Relaxed structures: Cmcm AgCuS(010) on P4/nmm BiOBr(001)

1 cell of AgCuS(010) on 2 of BiOBr(001), with [100] along [100]; the film is strained by −0.2% and −3.2% in the plane and +1.4% along its normal. The learned potential PET-MAD placed the film on the substrate, for up to three pairs of terminations. DFT then relaxed up to 6 Å on each side of the interface, with the rest of the substrate held and the rest of the film rigid, and the same atoms of each slab alone.

The interface (14 Ag, 12 Bi, 12 Br, 14 Cu, 12 O and 14 S atoms), relaxed in r2SCAN+rVV10:
78
Lattice="3.9257 0 0 0 7.8514 0 0 0 60.48" pbc="T T F"
Br 1.959 0.004 6.634
Br 1.959 3.93 6.634
Bi 3.92 1.962 8.228
Bi 3.92 5.888 8.228
O 3.923 0.003 9.469
O 1.96 1.964 9.469
O 3.923 3.929 9.469
O 1.96 5.89 9.469
Bi 1.96 0.003 10.715
Bi 1.96 3.929 10.715
Br 0 1.963 12.255
Br 0 5.889 12.255
Br 1.963 0 14.809
Br 1.963 3.926 14.809
Bi 0 1.963 16.356
Bi 0 5.889 16.356
O 0 0 17.605
O 1.963 1.963 17.605
O 0 3.926 17.605
O 1.963 5.889 17.605
Bi 1.963 0 18.854
Bi 1.963 3.926 18.854
Br 0 1.963 20.401
Br 0 5.889 20.401
Br 1.963 0 22.955
Br 1.963 3.926 22.955
Bi 0 1.958 24.496
Bi 0 5.897 24.495
O 1.963 1.938 25.735
O 0 3.927 25.695
O 1.963 5.917 25.735
O 0 0.001 25.775
Bi 1.962 0.002 26.995
Bi 1.962 3.927 26.955
Br 0.001 2.082 28.528
Br 0.001 5.773 28.528
S 1.971 0.007 30.561
Cu 0.008 0.009 31.611
Ag 1.972 1.984 31.922
Ag 1.972 5.882 31.922
Cu 0.012 3.925 32.555
S 1.974 3.935 33.371
S 0.01 0.022 33.926
Cu 1.973 0.019 35.015
Ag 0.01 1.947 35.417
Ag 0.01 5.936 35.393
Cu 1.973 3.943 35.694
S 0.01 3.949 36.789
S 1.973 0.024 37.311
Cu 0.01 0.023 38.434
Ag 1.972 5.908 38.748
Ag 1.973 1.986 38.756
Cu 0.01 3.949 39.074
S 1.973 3.949 40.196
S 0.01 0.024 40.718
Cu 1.973 0.023 41.84
Ag 0.011 1.986 42.163
Ag 0.009 5.908 42.155
Cu 1.973 3.949 42.481
S 0.01 3.949 43.603
S 1.973 0.024 44.125
Cu 0.01 0.023 45.247
Ag 1.973 1.986 45.57
Ag 1.972 5.908 45.562
Cu 0.01 3.949 45.888
S 1.973 3.949 47.01
S 0.01 0.024 47.532
Cu 1.971 0.018 48.641
Ag 0.011 2.011 48.936
Ag 0.01 5.876 48.919
Cu 1.975 3.945 49.304
S 0.013 3.949 50.417
S 1.976 0.023 50.973
Cu 0.014 0.007 51.758
Ag 1.978 2.027 52.371
Ag 1.978 5.862 52.368
Cu 0.017 3.945 52.783
S 1.981 3.946 53.848

The strained slab of Cmcm AgCuS(010) alone (14 Ag, 14 Cu and 14 S atoms), relaxed in r2SCAN+rVV10:
42
Lattice="3.9257 0 0 0 7.8514 0 0 0 38.4" pbc="T T F"
S 1.981 0.051 7.545
Cu 0.018 0.015 8.579
Ag 1.978 1.965 9.023
Ag 1.981 5.964 9.011
Cu 0.017 3.923 9.639
S 1.98 3.981 10.423
S 0.014 0.025 10.955
Cu 1.977 0.043 12.052
Ag 0.015 1.981 12.412
Ag 0.011 5.984 12.497
Cu 1.973 3.97 12.738
S 0.01 3.958 13.838
S 1.973 0.032 14.359
Cu 0.01 0.031 15.482
Ag 1.973 1.995 15.804
Ag 1.972 5.917 15.796
Cu 0.01 3.957 16.122
S 1.973 3.958 17.244
S 0.01 0.032 17.766
Cu 1.973 0.031 18.889
Ag 0.011 1.995 19.211
Ag 0.009 5.917 19.203
Cu 1.973 3.957 19.529
S 0.01 3.958 20.651
S 1.973 0.032 21.173
Cu 0.01 0.031 22.295
Ag 1.973 1.995 22.618
Ag 1.972 5.917 22.61
Cu 0.01 3.957 22.936
S 1.973 3.958 24.058
S 0.01 0.032 24.58
Cu 1.972 0.027 25.689
Ag 0.011 2.02 25.984
Ag 0.01 5.884 25.966
Cu 1.975 3.953 26.352
S 0.013 3.958 27.465
S 1.976 0.031 28.021
Cu 0.014 0.015 28.806
Ag 1.978 2.035 29.419
Ag 1.978 5.871 29.416
Cu 0.017 3.953 29.831
S 1.981 3.955 30.896
